Relaxed point defects in Hg2Ta2O7 (Fd-3m)

Each is one defect in a periodic cell, named by the atoms that it adds and removes. Nearby atoms may have rearranged, and its site needn't be the most stable one. Unless it was free, the lattice is the bulk crystal's, which may come from another functional.

O in place of one Hg atom (Hg15O57Ta16, charge +1, atomic moments summing to 0.9 μB), loosely relaxed in r2SCAN+rVV10:
88
Lattice="0 10.4494 0 -10.4494 0 0 0 0 10.4494" pbc="T T T"
Ta -7.785 2.547 0.052
Ta -5.179 5.163 0.069
O -1.385 9.21 0.637
O -6.265 3.643 0.923
O -7.141 1.047 1.203
O -3.771 1.178 1.173
O -3.688 4.512 1.223
O -9.275 6.626 1.185
O -3.98 8.555 1.229
O -9.21 9.693 1.245
O -0.628 1.369 1.282
O -1.867 6.597 1.267
O -5.863 6.317 1.522
O -8.899 3.22 1.557
O -1.056 3.999 1.986
O -6.637 8.876 1.991
Hg -8.038 5.338 2.421
Hg -5.121 2.524 2.538
Ta -5.094 7.818 2.532
Hg -2.578 0.003 2.6
Ta -2.51 5.247 2.601
Hg -0.069 7.874 2.599
Ta -7.873 10.327 2.58
Ta -10.399 2.546 2.665
O -3.708 6.64 3.243
O -9.262 1.041 3.315
O -6.634 0.721 3.829
O -3.255 3.959 3.828
O -8.487 8.895 3.839
O -1.348 1.937 3.889
O -1.097 5.853 3.877
O -1.381 9.137 3.936
O -4.653 9.167 3.874
O -6.463 4.595 3.994
O -6.311 6.844 4.146
O -9.529 3.642 4.193
O -4.086 1.445 4.342
O -5.854 5.586 4.601
O -8.939 6.325 4.593
Ta -5.298 0.037 5.154
Ta -2.679 2.68 5.176
Hg -0.103 0.009 5.256
Hg -7.917 2.518 5.335
Ta -10.383 5.161 5.272
Hg -2.626 7.822 5.259
Ta -7.922 7.825 5.359
O -6.583 9.17 5.814
O -1.348 3.927 5.855
O -2.011 1.307 6.438
O -6.118 1.442 6.372
O -4.005 9.925 6.45
O -3.965 3.268 6.49
O -0.578 6.524 6.492
O -9.222 8.55 6.485
O -9.287 1.174 6.686
O -7.216 6.636 6.745
O -3.777 6.692 6.677
O -9.232 4.511 6.768
O -1.372 9.139 7.14
O -6.628 3.955 7.206
Ta -2.65 0.038 7.798
Ta -5.273 2.676 7.775
Hg -2.666 5.236 7.791
Hg -5.198 7.821 7.826
Ta -0.057 7.834 7.845
Hg -7.857 0.003 7.878
Hg -0.056 2.589 7.86
Ta -7.849 5.244 7.943
O -4.017 1.303 8.445
O -9.19 6.594 8.597
O -1.354 0.726 9.101
O -6.564 1.933 9.11
O -4.605 3.924 9.11
O -1.377 3.921 9.076
O -1.366 7.142 9.091
O -6.518 9.139 9.073
O -3.313 9.143 9.085
O -9.819 9.214 9.067
O -8.472 3.996 9.399
O -6.583 5.856 9.363
O -9.168 1.365 9.829
O -3.964 6.524 9.874
Hg -5.198 0.014 10.349
Ta -0.03 0.018 10.423
Hg -2.597 2.59 10.396
Hg -0.065 5.206 10.391
Ta -2.614 7.839 10.394
Hg -7.858 7.875 10.385

O in place of one Hg atom (Hg15O57Ta16, charge -1, atomic moments summing to 0.9 μB), loosely relaxed in r2SCAN+rVV10:
88
Lattice="0 10.4494 0 -10.4494 0 0 0 0 10.4494" pbc="T T T"
Hg -5.245 0.023 0.026
Hg -2.628 2.598 0.029
Hg -10.426 5.203 0.026
Hg -7.849 7.82 0.029
O -6.542 3.907 0.613
O -1.321 9.129 0.655
O -7.189 1.286 1.282
O -3.943 1.346 1.348
O -0.718 1.292 1.286
O -9.164 3.261 1.281
O -3.934 4.554 1.307
O -9.104 6.507 1.348
O -5.895 6.516 1.306
O -1.915 6.506 1.265
O -3.944 8.535 1.265
O -9.159 9.732 1.288
O -1.307 3.922 1.889
O -6.529 9.142 1.89
Hg -2.625 0.019 2.59
Hg -5.273 2.62 2.62
Ta -0.022 2.607 2.6
Hg -7.829 5.177 2.618
Ta -2.633 5.223 2.625
Hg -10.43 7.824 2.591
Ta -5.227 7.816 2.625
Ta -7.842 10.428 2.602
O -9.15 1.301 3.249
O -3.87 6.58 3.245
O -6.696 3.755 3.761
O -1.242 9.208 3.81
O -6.519 0.6 3.901
O -1.297 1.9 3.923
O -9.85 3.93 3.901
O -3.227 3.88 3.882
O -1.325 5.957 3.915
O -6.57 7.222 3.882
O -4.493 9.125 3.914
O -8.55 9.153 3.924
O -3.92 1.296 4.557
O -9.153 6.529 4.558
Hg -10.42 0.029 5.196
Hg -7.829 2.618 5.173
Ta -2.631 2.623 5.221
Ta -0.017 5.229 5.22
Ta -7.827 7.818 5.221
Hg -2.503 7.945 5.193
Ta -5.221 10.433 5.22
O -4.562 5.887 5.767
O -1.308 3.911 5.934
O -6.537 9.141 5.934
O -5.88 1.29 6.52
O -1.911 1.271 6.512
O -9.098 1.353 6.496
O -9.159 4.568 6.519
O -0.768 6.546 6.498
O -9.177 8.538 6.515
O -3.902 9.68 6.497
O -3.863 3.237 6.586
O -7.213 6.585 6.585
O -3.92 6.531 6.761
O -1.333 9.115 7.121
O -6.555 3.893 7.207
Hg -7.857 0.026 7.82
Ta -2.621 0.001 7.829
Hg -10.423 2.592 7.821
Ta -5.227 2.624 7.814
Ta -7.824 5.221 7.815
Ta -10.448 7.827 7.829
Hg -2.511 5.132 7.926
Hg -5.319 7.938 7.927
O -3.95 1.253 8.529
O -9.196 6.497 8.529
O -1.319 0.647 9.127
O -6.537 1.894 9.133
O -8.555 3.91 9.132
O -6.555 5.93 9.15
O -1.335 7.136 9.114
O -9.801 9.129 9.129
O -3.313 9.114 9.112
O -1.257 3.822 9.192
O -4.519 3.894 9.151
O -6.627 9.194 9.191
O -9.163 1.284 9.733
O -3.933 6.516 9.729
Ta -7.847 2.602 10.425
Ta -5.23 5.221 10.439
Ta -2.627 7.823 10.443
Ta -0.009 10.441 10.448

O in place of one Ta atom (Hg16O57Ta15, charge +1, atomic moments summing to 1.8 μB), loosely relaxed in r2SCAN+rVV10:
88
Lattice="0 10.4494 0 -10.4494 0 0 0 0 10.4494" pbc="T T T"
Hg -0.031 5.234 0.018
Ta -7.71 2.729 0.074
Ta -2.446 7.944 0.136
O -9.811 0.218 0.241
O -6.606 4.101 0.655
O -6.063 6.712 1.075
O -9.252 3.177 1.199
O -4.026 4.537 1.195
O -9.131 9.983 1.151
O -3.934 1.294 1.314
O -2.014 6.381 1.252
O -3.926 8.518 1.337
O -1.141 8.813 1.259
O -0.889 1.288 1.352
O -7.083 1.456 1.446
O -9.218 6.416 1.376
O -1.406 3.854 1.902
O -6.586 9.212 1.908
Hg -5.197 2.622 2.613
Ta -0.03 2.6 2.599
Ta -2.694 5.168 2.573
Ta -5.263 7.856 2.582
Hg -2.531 10.427 2.561
Ta -7.686 0.113 2.743
Hg -7.877 5.213 2.651
Hg -0.03 7.756 2.721
O -9.194 1.285 3.245
O -4.104 6.422 3.184
O -3.444 3.81 3.811
O -6.654 7.114 3.794
O -8.554 9.158 3.815
O -1.35 1.933 3.895
O -6.574 3.906 3.901
O -9.839 3.967 3.874
O -1.502 5.843 3.953
O -4.617 9.06 3.956
O -6.536 0.679 4.08
O -1.337 9.13 4.081
O -9.412 6.662 4.332
O -3.945 1.187 4.536
Ta -7.891 7.842 5.147
Hg -7.858 2.618 5.246
Ta -2.688 2.592 5.173
Hg -5.272 5.212 5.209
Ta -0.115 5.234 5.226
Hg -2.598 7.838 5.304
Hg -0.001 10.447 5.262
Ta -5.115 10.354 5.372
O -1.487 3.989 5.833
O -6.508 8.98 5.877
O -7.505 6.274 6.263
O -1.945 1.301 6.415
O -4.037 3.249 6.449
O -9.123 1.255 6.532
O -3.943 6.543 6.526
O -0.638 6.571 6.535
O -9.162 8.512 6.451
O -5.916 1.153 6.629
O -9.391 4.269 6.563
O -3.801 9.769 6.666
O -6.641 3.782 7.065
O -1.146 9.258 7.351
Ta -5.243 2.584 7.836
Hg -0.018 2.721 7.767
Ta -7.883 5.132 7.805
Hg -2.613 5.312 7.838
Ta -2.407 0.153 7.941
Ta -10.327 7.863 7.931
Hg -5.133 7.887 7.85
Hg -7.83 10.397 7.87
O -3.876 1.383 8.519
O -9.287 6.264 8.461
O -1.122 1.288 8.874
O -4.655 4.018 9.037
O -6.564 5.904 8.953
O -8.541 3.742 9.078
O -1.343 4.082 9.115
O -9.197 8.796 9.141
O -6.273 9.254 9.059
O -6.546 1.913 9.195
O -1.271 7.28 9.19
O -2.861 9.505 9.486
O -3.888 6.693 9.759
O -9.054 1.043 9.949
Ta -5.153 5.369 10.345
Hg -5.146 0.037 10.437
Hg -2.506 2.535 10.446
Hg -7.753 7.82 10.428

O in place of one Ta atom (Hg16O57Ta15, charge +3), loosely relaxed in r2SCAN+rVV10:
88
Lattice="0 10.4494 0 -10.4494 0 0 0 0 10.4494" pbc="T T T"
Hg -5.16 0.059 0.009
Hg -10.413 5.388 0.002
O -9.738 0.085 0.128
Hg -1.674 2.575 0.054
Ta -7.796 2.764 0.053
Ta -2.47 7.886 0.123
O -6.76 4.182 0.649
O -9.433 3.088 1.078
O -6.125 6.76 1.079
O -9.102 9.938 1.111
O -2.023 6.302 1.212
O -4.161 4.575 1.258
O -1.104 8.723 1.263
O -4.035 1.192 1.426
O -1.041 1.189 1.416
O -7.18 1.5 1.434
O -3.905 8.455 1.358
O -9.251 6.576 1.453
O -1.53 3.72 1.777
O -6.544 9.245 1.915
Hg -5.192 2.593 2.597
Ta -2.793 5.166 2.572
Ta -5.273 7.88 2.592
Hg -2.634 10.398 2.598
Ta -7.659 0.126 2.728
Ta -0.025 2.572 2.695
Hg -7.848 5.253 2.679
Hg -0.07 7.748 2.751
O -9.21 1.263 3.223
O -4.112 6.421 3.217
O -9.887 4.035 3.744
O -3.388 3.789 3.842
O -6.663 7.128 3.792
O -8.548 9.193 3.809
O -6.535 3.886 3.894
O -1.496 5.809 3.871
O -1.294 1.929 3.986
O -4.582 9.059 3.972
O -1.324 9.052 4.024
O -6.494 0.673 4.066
O -9.435 6.718 4.298
O -3.886 1.18 4.589
Ta -7.876 7.889 5.148
Hg -7.773 2.592 5.233
Ta -2.675 2.602 5.243
Hg -5.285 5.189 5.237
Ta -0.14 5.272 5.228
Hg -2.652 7.792 5.277
Hg -0.006 10.412 5.27
Ta -5.102 10.381 5.381
O -1.45 4.009 5.872
O -6.502 9.021 5.885
O -7.445 6.351 6.274
O -9.002 1.185 6.45
O -9.28 4.38 6.376
O -1.893 1.309 6.488
O -3.997 3.263 6.51
O -3.982 6.531 6.535
O -0.695 6.629 6.48
O -9.168 8.505 6.461
O -5.865 1.175 6.638
O -3.776 9.748 6.693
O -6.615 3.798 7.071
O -1.043 9.389 7.48
Hg -10.365 2.669 7.628
Ta -7.888 5.139 7.744
Hg -7.784 10.405 7.828
Ta -5.239 2.6 7.902
Hg -2.671 5.299 7.866
Ta -10.359 7.867 7.912
Hg -5.179 7.878 7.853
Ta -2.501 0.153 7.974
O -9.336 6.232 8.423
O -3.893 1.379 8.559
O -6.616 5.93 8.95
O -1.189 1.38 8.961
O -8.597 3.714 8.986
O -4.672 4.053 9.059
O -1.333 7.241 9.128
O -6.322 9.28 9.067
O -6.562 1.956 9.219
O -1.337 4.162 9.167
O -9.21 8.686 9.215
O -2.856 9.478 9.518
O -3.948 6.701 9.769
O -9.007 0.939 9.857
Ta -5.213 5.368 10.347
Hg -7.721 7.79 10.398

O in place of one Ta atom (Hg16O57Ta15, charge -1), loosely relaxed in r2SCAN+rVV10:
88
Lattice="0 10.4494 0 -10.4494 0 0 0 0 10.4494" pbc="T T T"
Hg -0.043 5.248 0.044
Ta -7.707 2.716 0.07
Ta -2.456 7.998 0.117
O -9.846 0.208 0.204
O -6.587 4.035 0.697
O -1.255 8.975 1.13
O -9.168 9.962 1.1
O -9.242 3.156 1.199
O -6.037 6.646 1.161
O -3.961 1.31 1.288
O -0.918 1.329 1.307
O -4.03 4.556 1.282
O -2.042 6.44 1.266
O -3.981 8.528 1.292
O -7.107 1.399 1.416
O -9.179 6.395 1.363
O -1.386 3.904 1.935
O -6.634 9.16 1.873
Hg -2.534 0.009 2.564
Hg -5.18 2.635 2.626
Ta -0.068 2.553 2.555
Ta -2.65 5.217 2.6
Hg -10.444 7.842 2.644
Ta -5.253 7.853 2.582
Ta -7.71 0.076 2.726
Hg -7.882 5.194 2.654
O -9.255 1.195 3.184
O -4.027 6.509 3.246
O -6.592 7.101 3.842
O -8.561 9.075 3.78
O -1.391 1.941 3.882
O -9.858 3.883 3.879
O -6.579 3.902 3.91
O -3.43 3.901 3.881
O -1.407 5.88 3.939
O -4.634 9.144 3.895
O -6.589 0.683 4.049
O -1.344 9.166 4.084
O -4.008 1.286 4.508
O -9.218 6.497 4.494
Hg -7.858 2.605 5.234
Ta -2.66 2.618 5.2
Hg -5.244 5.221 5.215
Ta -0.044 5.214 5.223
Ta -7.856 7.816 5.172
Hg -0.001 10.44 5.25
Hg -2.569 7.857 5.307
Ta -5.109 10.389 5.349
O -1.411 3.928 5.895
O -6.532 9.064 5.857
O -2.014 1.259 6.382
O -7.259 6.407 6.425
O -9.175 8.467 6.429
O -9.071 1.203 6.465
O -4.008 3.286 6.496
O -9.253 4.37 6.515
O -0.669 6.536 6.533
O -3.906 6.556 6.54
O -5.918 1.205 6.597
O -3.833 9.752 6.602
O -6.609 3.812 7.088
O -1.17 9.228 7.316
Ta -5.234 2.586 7.843
Hg -10.426 2.719 7.829
Ta -7.853 5.16 7.809
Hg -5.118 7.894 7.845
Hg -7.83 10.375 7.82
Hg -2.597 5.319 7.865
Ta -10.358 7.847 7.91
Ta -2.388 0.158 7.962
O -9.274 6.279 8.446
O -3.899 1.357 8.509
O -1.159 1.187 8.899
O -8.538 3.736 9.078
O -4.655 3.968 9.107
O -6.601 5.874 9.08
O -9.246 8.822 9.104
O -6.328 9.216 9.057
O -6.564 1.886 9.18
O -1.401 4.122 9.217
O -1.267 7.279 9.2
O -3.067 9.37 9.317
O -3.913 6.65 9.745
O -9.085 1.036 9.933
Hg -5.173 0.026 10.422
Hg -2.534 2.574 10.445
Ta -5.142 5.359 10.387
Hg -7.804 7.801 10.43

O in place of one Ta atom (Hg16O57Ta15, charge -3), loosely relaxed in r2SCAN+rVV10:
88
Lattice="0 10.4494 0 -10.4494 0 0 0 0 10.4494" pbc="T T T"
Ta -2.614 7.837 0.044
Hg -2.549 2.612 0.067
Hg -7.828 7.893 0.069
O -6.609 3.844 0.57
O -10.193 0.259 0.826
O -7.313 1.148 1.126
O -9.306 3.139 1.123
O -1.998 6.29 1.159
O -4.167 8.449 1.152
O -1.596 8.865 1.22
O -4.059 1.302 1.307
O -3.996 4.435 1.277
O -9.155 6.387 1.312
O -6.029 6.465 1.266
O -0.662 0.995 1.645
O -9.464 9.789 1.661
O -1.418 3.738 1.89
O -6.712 9.042 1.893
Hg -5.267 2.621 2.573
Hg -7.828 5.184 2.575
Ta -2.638 5.178 2.576
Ta -5.276 7.819 2.574
Hg -0.048 7.83 2.597
Hg -2.616 10.407 2.605
Ta -7.769 0.068 2.678
Ta -10.386 2.688 2.677
O -3.985 6.47 3.178
O -8.983 1.473 3.305
O -6.396 0.673 3.823
O -9.783 4.063 3.816
O -1.346 5.881 3.845
O -4.57 9.111 3.837
O -6.54 3.908 3.874
O -3.352 3.887 3.9
O -6.568 7.098 3.893
O -1.235 1.985 3.952
O -8.464 9.217 3.956
O -1.315 9.129 4.159
O -3.805 1.232 4.484
O -9.221 6.647 4.489
Hg -7.819 2.632 5.246
Ta -2.598 2.613 5.22
Hg -5.226 5.225 5.216
Ta -7.837 7.851 5.219
Hg -0.004 10.443 5.229
Ta -0.039 5.348 5.288
Ta -5.104 10.412 5.286
Hg -2.567 7.881 5.366
O -1.308 3.976 5.856
O -6.469 9.137 5.853
O -9.158 1.287 6.357
O -5.886 1.33 6.402
O -9.118 4.561 6.398
O -1.929 1.37 6.549
O -3.913 3.337 6.477
O -7.109 6.532 6.473
O -3.891 6.557 6.548
O -0.672 6.635 6.537
O -3.812 9.778 6.53
O -9.074 8.519 6.554
O -6.545 3.902 7.032
O -1.106 9.338 7.345
Ta -5.222 2.622 7.806
Ta -7.826 5.225 7.802
Hg -0.026 2.564 7.856
Hg -2.597 5.301 7.88
Hg -5.146 7.854 7.876
Hg -7.883 10.423 7.859
Ta -2.466 0.12 8.011
Ta -10.324 7.982 8.019
O -4.027 1.251 8.398
O -9.199 6.417 8.396
O -6.482 1.96 9.083
O -4.538 3.928 9.076
O -8.489 3.965 9.08
O -1.261 4.083 9.079
O -6.522 5.913 9.071
O -6.361 9.193 9.075
O -9.053 1.395 9.222
O -1.26 7.273 9.192
O -3.176 9.184 9.184
O -1.499 1.082 9.264
O -9.359 8.942 9.274
O -3.955 6.492 9.781
Ta -7.975 2.476 10.291
Hg -5.216 0.029 10.412
Hg -10.424 5.233 10.414
Ta -5.285 5.166 10.44

O in place of one Ta atom (Hg16O57Ta15, charge +2, atomic moments summing to 0.9 μB), loosely relaxed in r2SCAN+rVV10:
88
Lattice="0 10.4494 0 -10.4494 0 0 0 0 10.4494" pbc="T T T"
Hg -5.168 0.055 0.007
Ta -7.796 2.746 0.049
Hg -10.413 5.366 0.007
O -9.74 0.078 0.113
Hg -1.676 2.573 0.054
Ta -2.458 7.913 0.123
O -6.738 4.142 0.638
O -9.43 3.059 1.084
O -6.102 6.74 1.104
O -9.099 9.922 1.091
O -2.037 6.306 1.198
O -1.124 8.75 1.213
O -4.16 4.57 1.279
O -3.91 8.46 1.35
O -4.038 1.183 1.425
O -1.062 1.185 1.419
O -7.19 1.478 1.428
O -9.184 6.445 1.424
O -1.53 3.719 1.782
O -6.554 9.231 1.909
Hg -5.187 2.593 2.595
Ta -2.777 5.183 2.567
Ta -5.269 7.875 2.589
Hg -2.643 10.403 2.627
Ta -7.673 0.11 2.722
Ta -0.033 2.556 2.695
Hg -7.843 5.216 2.676
Hg -0.031 7.76 2.733
O -9.234 1.229 3.22
O -4.077 6.449 3.232
O -9.893 3.997 3.764
O -6.63 7.124 3.815
O -8.541 9.161 3.801
O -3.395 3.824 3.859
O -6.537 3.885 3.892
O -1.46 5.805 3.854
O -1.319 1.944 3.983
O -4.603 9.093 3.957
O -6.519 0.683 4.057
O -1.383 9.127 4.066
O -9.366 6.663 4.363
O -3.916 1.223 4.599
Hg -7.782 2.595 5.239
Ta -2.674 2.63 5.246
Hg -5.279 5.201 5.234
Ta -0.115 5.291 5.222
Ta -7.869 7.862 5.158
Hg -2.646 7.825 5.28
Hg -0.02 10.407 5.268
Ta -5.118 10.399 5.372
O -1.437 4.012 5.889
O -6.514 9.045 5.884
O -7.368 6.373 6.324
O -9.02 1.179 6.443
O -9.256 4.395 6.373
O -1.914 1.328 6.491
O -4.002 3.293 6.518
O -3.969 6.554 6.529
O -0.709 6.63 6.478
O -9.163 8.495 6.463
O -5.878 1.195 6.631
O -3.788 9.772 6.678
O -6.616 3.802 7.074
O -1.05 9.398 7.48
Hg -10.375 2.677 7.622
Ta -7.882 5.147 7.756
Hg -7.781 10.397 7.815
Ta -5.239 2.61 7.901
Hg -2.658 5.322 7.868
Ta -10.365 7.87 7.913
Hg -5.169 7.885 7.853
Ta -2.511 0.16 7.962
O -9.333 6.24 8.397
O -3.896 1.389 8.559
O -1.194 1.367 8.967
O -8.603 3.712 8.99
O -6.628 5.919 8.991
O -4.668 4.048 9.068
O -1.338 7.237 9.12
O -6.314 9.282 9.052
O -6.567 1.948 9.208
O -1.333 4.163 9.168
O -9.227 8.688 9.212
O -2.918 9.455 9.467
O -9 0.925 9.837
O -3.949 6.687 9.759
Ta -5.201 5.372 10.36
Hg -7.733 7.786 10.412

O in place of one Ta atom (Hg16O57Ta15, charge +4, atomic moments summing to 2.7 μB), loosely relaxed in r2SCAN+rVV10:
88
Lattice="0 10.4494 0 -10.4494 0 0 0 0 10.4494" pbc="T T T"
Hg -5.147 0.061 0.028
Hg -1.651 2.584 0.031
Ta -7.754 2.806 0.076
Ta -2.444 7.935 0.132
O -9.714 0.11 0.159
O -6.746 4.242 0.64
O -6.105 6.808 1.039
O -9.389 3.064 1.112
O -9.054 9.956 1.118
O -4.149 4.555 1.198
O -2.039 6.313 1.204
O -1.113 8.777 1.246
O -9.124 6.53 1.316
O -4.003 1.225 1.444
O -1.028 1.187 1.384
O -3.883 8.498 1.383
O -7.002 1.645 1.602
O -1.5 3.727 1.758
O -6.523 9.292 1.909
Ta -2.8 5.166 2.517
Hg -5.216 2.597 2.618
Ta -5.268 7.887 2.585
Hg -2.597 10.398 2.62
Ta -0.024 2.57 2.698
Hg -7.837 5.26 2.67
Hg -0.03 7.777 2.723
Ta -7.65 0.117 2.79
O -9.236 1.219 3.183
O -4.119 6.409 3.178
O -3.54 3.67 3.708
O -9.858 3.991 3.783
O -6.669 7.119 3.761
O -8.511 9.169 3.809
O -1.336 1.934 3.949
O -6.556 3.897 3.921
O -1.526 5.73 3.853
O -4.627 9.033 4.01
O -1.376 9.104 4.088
O -6.534 0.658 4.157
O -9.427 6.665 4.305
O -3.932 1.141 4.603
Ta -7.868 7.832 5.149
Hg -7.8 2.6 5.247
Ta -2.705 2.581 5.225
Hg -5.271 5.19 5.233
Ta -0.147 5.274 5.205
Hg -2.658 7.797 5.267
Hg -0.02 10.402 5.27
Ta -5.12 10.345 5.423
O -1.524 4.016 5.814
O -6.511 8.953 5.936
O -7.444 6.284 6.247
O -9.032 1.182 6.423
O -9.362 4.367 6.44
O -9.19 8.48 6.418
O -1.955 1.315 6.466
O -4.064 3.232 6.467
O -3.961 6.513 6.506
O -0.709 6.623 6.48
O -5.902 1.102 6.723
O -3.788 9.727 6.737
O -6.666 3.747 7.097
O -1.027 9.416 7.51
Hg -10.388 2.68 7.608
Ta -7.886 5.13 7.755
Hg -7.819 10.39 7.828
Ta -5.245 2.585 7.908
Hg -2.669 5.297 7.852
Ta -10.364 7.854 7.878
Hg -5.166 7.854 7.861
Ta -2.504 0.155 7.978
O -9.309 6.275 8.425
O -3.869 1.412 8.591
O -1.158 1.387 8.936
O -6.608 5.954 8.919
O -8.577 3.738 9.042
O -4.693 4.083 9.01
O -9.124 8.772 9.111
O -6.344 9.224 9.144
O -1.337 4.177 9.156
O -1.283 7.288 9.159
O -6.545 1.93 9.28
O -2.907 9.493 9.512
O -3.926 6.731 9.752
O -8.993 0.98 9.921
Ta -5.193 5.4 10.316
Hg -10.413 5.381 10.43
Hg -7.731 7.816 10.388

O in place of one Ta atom (Hg16O57Ta15, charge -2, atomic moments summing to 0.9 μB), loosely relaxed in r2SCAN+rVV10:
88
Lattice="0 10.4494 0 -10.4494 0 0 0 0 10.4494" pbc="T T T"
Hg -2.582 2.652 0.031
Hg -7.791 7.865 0.033
Ta -2.601 7.853 0.071
O -6.58 3.871 0.592
O -10.285 0.166 0.697
O -7.291 1.182 1.177
O -9.27 3.161 1.175
O -3.962 4.435 1.247
O -1.977 6.318 1.192
O -6.025 6.492 1.243
O -4.14 8.473 1.186
O -4.02 1.293 1.323
O -9.166 6.431 1.33
O -1.564 8.9 1.256
O -0.596 1.009 1.443
O -9.446 9.856 1.449
O -1.398 3.739 1.887
O -6.714 9.055 1.889
Hg -5.247 2.628 2.572
Hg -7.824 5.204 2.574
Ta -2.631 5.174 2.583
Ta -5.277 7.82 2.582
Hg -0.064 7.81 2.624
Hg -2.64 10.391 2.628
Ta -7.746 0.068 2.71
Ta -10.383 2.706 2.709
O -3.998 6.454 3.174
O -9.047 1.406 3.31
O -6.419 0.682 3.848
O -9.77 4.034 3.845
O -1.279 1.91 3.876
O -6.544 3.906 3.871
O -3.352 3.866 3.88
O -1.351 5.862 3.867
O -6.587 7.099 3.877
O -4.588 9.102 3.862
O -8.54 9.172 3.88
O -1.31 9.131 4.149
O -3.833 1.212 4.483
O -9.237 6.615 4.49
Ta -2.601 2.593 5.207
Hg -5.228 5.221 5.213
Ta -7.857 7.848 5.208
Hg -10.445 0.001 5.252
Hg -7.816 2.634 5.251
Ta -0.05 5.345 5.319
Ta -5.104 10.4 5.318
Hg -2.573 7.874 5.352
O -1.302 3.931 5.829
O -6.515 9.146 5.828
O -9.147 1.302 6.415
O -5.903 1.315 6.422
O -9.134 4.543 6.422
O -1.932 1.337 6.519
O -3.919 3.305 6.455
O -7.144 6.529 6.453
O -3.895 6.555 6.547
O -9.108 8.517 6.525
O -0.695 6.617 6.569
O -3.829 9.755 6.563
O -6.546 3.902 7.029
O -1.12 9.325 7.35
Ta -5.224 2.625 7.806
Ta -7.824 5.224 7.805
Hg -0.003 2.571 7.885
Hg -2.595 5.305 7.877
Hg -5.144 7.856 7.876
Hg -7.879 10.445 7.885
Ta -2.459 0.134 8.021
Ta -10.313 7.987 8.026
O -4.021 1.262 8.408
O -9.189 6.424 8.408
O -6.488 1.967 9.092
O -4.532 3.946 9.057
O -8.482 3.96 9.09
O -1.255 4.09 9.08
O -6.504 5.919 9.055
O -6.357 9.199 9.075
O -1.488 1.118 9.248
O -1.243 7.296 9.222
O -3.155 9.205 9.217
O -9.07 1.378 9.346
O -9.328 8.953 9.257
O -3.93 6.52 9.797
Ta -7.948 2.502 10.329
Hg -5.205 0.031 10.42
Hg -10.422 5.244 10.424
Ta -5.266 5.184 10.434

Hg in place of one O atom (Hg17O55Ta16, charge +2), loosely relaxed in r2SCAN+rVV10:
88
Lattice="0 10.4494 0 -10.4494 0 0 0 0 10.4494" pbc="T T T"
Ta -5.231 5.219 0.063
O -6.548 3.902 0.701
O -1.328 9.122 0.654
O -3.743 1.121 1.123
O -9.328 6.706 1.124
O -7.166 1.307 1.322
O -0.691 1.29 1.282
O -9.142 3.283 1.322
O -3.92 4.516 1.332
O -5.933 6.529 1.332
O -1.956 6.52 1.286
O -3.929 8.494 1.286
O -9.159 9.759 1.282
O -1.346 3.896 1.927
O -6.554 9.103 1.927
Hg -4.676 2.528 2.518
Hg -7.921 5.774 2.518
Ta -0.035 2.596 2.606
Ta -2.566 5.272 2.628
Ta -5.177 7.884 2.628
Hg -0.065 7.911 2.577
Ta -7.853 10.415 2.606
Hg -2.538 10.384 2.578
O -9.182 1.268 3.292
Hg -7.177 3.274 3.284
O -3.869 6.58 3.295
O -6.576 0.692 3.918
O -1.378 1.948 3.885
O -9.757 3.874 3.918
O -1.267 5.88 3.907
O -8.502 9.071 3.885
O -1.316 9.133 3.938
O -4.569 9.183 3.907
O -3.422 3.993 3.973
O -6.456 7.027 3.973
O -3.952 1.352 4.516
O -9.097 6.497 4.516
Ta -5.24 0.061 5.222
Ta -10.388 5.21 5.222
Hg -2.606 7.844 5.249
Hg -0.034 10.416 5.218
Ta -2.589 2.641 5.266
Hg -5.177 5.273 5.264
Ta -7.808 7.86 5.265
Hg -7.934 2.515 5.772
O -1.295 3.923 5.89
O -6.527 9.154 5.89
O -5.946 1.323 6.538
O -1.97 1.307 6.513
O -3.919 3.327 6.548
O -9.126 4.504 6.538
O -7.123 6.53 6.547
O -0.663 6.517 6.497
O -9.142 8.479 6.514
O -3.933 9.787 6.498
O -3.851 6.598 6.602
O -9.333 1.116 6.713
O -6.502 3.948 7.061
O -1.316 9.134 7.115
Hg -2.608 5.247 7.84
Hg -5.202 7.841 7.84
Ta -0.031 7.821 7.814
Ta -2.629 10.419 7.814
Ta -5.19 2.633 7.883
Hg -0.068 2.581 7.912
Ta -7.817 5.26 7.883
Hg -7.868 10.382 7.912
O -3.926 1.298 8.482
O -9.151 6.523 8.482
O -1.326 0.666 9.113
O -6.546 1.932 9.121
O -8.517 3.904 9.121
O -1.317 3.947 9.127
O -1.326 7.132 9.112
O -9.783 9.123 9.114
O -6.503 9.132 9.127
O -3.318 9.124 9.112
O -4.563 3.916 9.169
O -6.533 5.886 9.169
O -9.158 1.291 9.764
O -3.939 6.51 9.784
Ta -7.849 2.601 10.431
Hg -2.536 2.582 10.382
Hg -0.031 5.219 10.416
Ta -2.631 7.819 10.41
Hg -7.868 7.914 10.383
Hg -5.231 10.418 10.415
Ta -0.018 10.431 10.428
